Relaxed point defects in ScRhO3 (R32)

Each is one defect in a periodic cell, named by the atoms that it adds and removes. Nearby atoms may have rearranged, and its site needn't be the most stable one. Unless it was free, the lattice is the bulk crystal's, which may come from another functional.

Mg in place of one Sc atom (MgO48Rh16Sc15, charge -1), loosely relaxed in r2SCAN:
80
Lattice="-5.0971 -8.8284 0 -10.1942 0 0 -5.0971 -2.9428 -9.8707" pbc="T T T"
O -10.949 -10.442 -9.862
O -5.87 -4.264 -9.861
O -13.76 -2.955 -9.864
Sc -15.29 -8.829 -8.867
Sc -10.196 -8.802 -8.856
Sc -12.717 -4.427 -8.855
Sc -7.668 -4.432 -8.856
Rh -12.738 -7.355 -8.465
Rh -7.649 -7.358 -8.463
Rh -10.191 -2.951 -8.464
Rh -5.096 -2.945 -8.455
O -14.491 -10.216 -7.41
O -9.395 -10.215 -7.405
O -16.89 -8.831 -7.41
O -11.79 -8.829 -7.399
O -14.491 -7.446 -7.41
O -9.395 -7.449 -7.394
O -11.946 -5.801 -7.393
O -6.847 -5.8 -7.399
O -14.34 -4.415 -7.405
O -9.241 -4.416 -7.394
O -11.943 -3.034 -7.4
O -6.845 -3.033 -7.405
Rh -17.846 -10.304 -6.34
Rh -12.736 -10.306 -6.339
Rh -15.288 -5.88 -6.34
Rh -10.193 -5.887 -6.346
Sc -15.29 -8.829 -5.952
Sc -10.209 -8.878 -5.916
Sc -12.775 -4.376 -5.916
Sc -7.59 -4.405 -5.916
O -16.313 -10.299 -4.942
O -13.507 -8.981 -4.942
O -8.401 -8.971 -4.938
O -16.052 -7.209 -4.94
O -10.949 -7.217 -4.935
O -13.76 -5.896 -4.939
O -8.663 -5.876 -4.938
O -10.967 -4.568 -4.937
O -5.829 -4.56 -4.914
O -8.418 -2.795 -4.938
O -3.328 -2.771 -4.914
O -6.129 -1.499 -4.915
Mg -5.095 -2.943 -3.958
Sc -12.74 -7.367 -3.929
Sc -7.638 -7.352 -3.928
Sc -10.201 -2.941 -3.929
Rh -10.193 -5.887 -3.529
Rh -5.088 -5.88 -3.525
Rh -7.643 -1.485 -3.526
Rh -2.557 -1.47 -3.524
O -11.941 -8.753 -2.47
O -6.843 -8.735 -2.462
O -14.333 -7.366 -2.462
O -9.237 -7.355 -2.47
O -11.942 -5.984 -2.471
O -6.841 -5.967 -2.47
O -9.401 -4.326 -2.47
O -4.297 -4.332 -2.495
O -11.8 -2.944 -2.47
O -6.699 -2.943 -2.493
O -9.404 -1.563 -2.463
O -4.298 -1.559 -2.498
Rh -15.29 -8.829 -1.403
Rh -10.184 -8.837 -1.424
Rh -12.754 -4.421 -1.424
Rh -7.644 -4.404 -1.422
Sc -5.096 -2.944 -1.113
Sc -12.742 -7.368 -1.009
Sc -7.633 -7.354 -1.01
Sc -10.2 -2.937 -1.01
O -8.664 -8.828 -0.003
O -10.955 -7.511 -0.002
O -13.505 -5.741 0
O -8.406 -5.736 -0.001
O -11.219 -4.416 -0.004
O -6.119 -4.403 -0.016
O -8.412 -3.092 -0.001
O -3.321 -3.101 -0.015
O -5.847 -1.329 -0.014
